Relaxed crystal structures

SrMoO3 (P21/m), relaxed in r2SCAN+U:
{"group": "P2_1/m", "cell": {"a": 5.624, "b": 8.086, "c": 5.647, "beta": 91.39}, "sites": [["Sr", "2e", 0.0159, 0.25, 0.5028], ["Sr", "2e", 0.516, 0.25, 0.0059], ["Mo", "2a", 0, 0, 0], ["Mo", "2d", 0.5, 0, 0.5], ["O", "2e", 0.001, 0.25, 0.953], ["O", "2e", 0.479, 0.25, 0.5592], ["O", "4f", 0.2301, 0.5328, 0.7215], ["O", "4f", 0.2724, 0.0203, 0.2261]]}
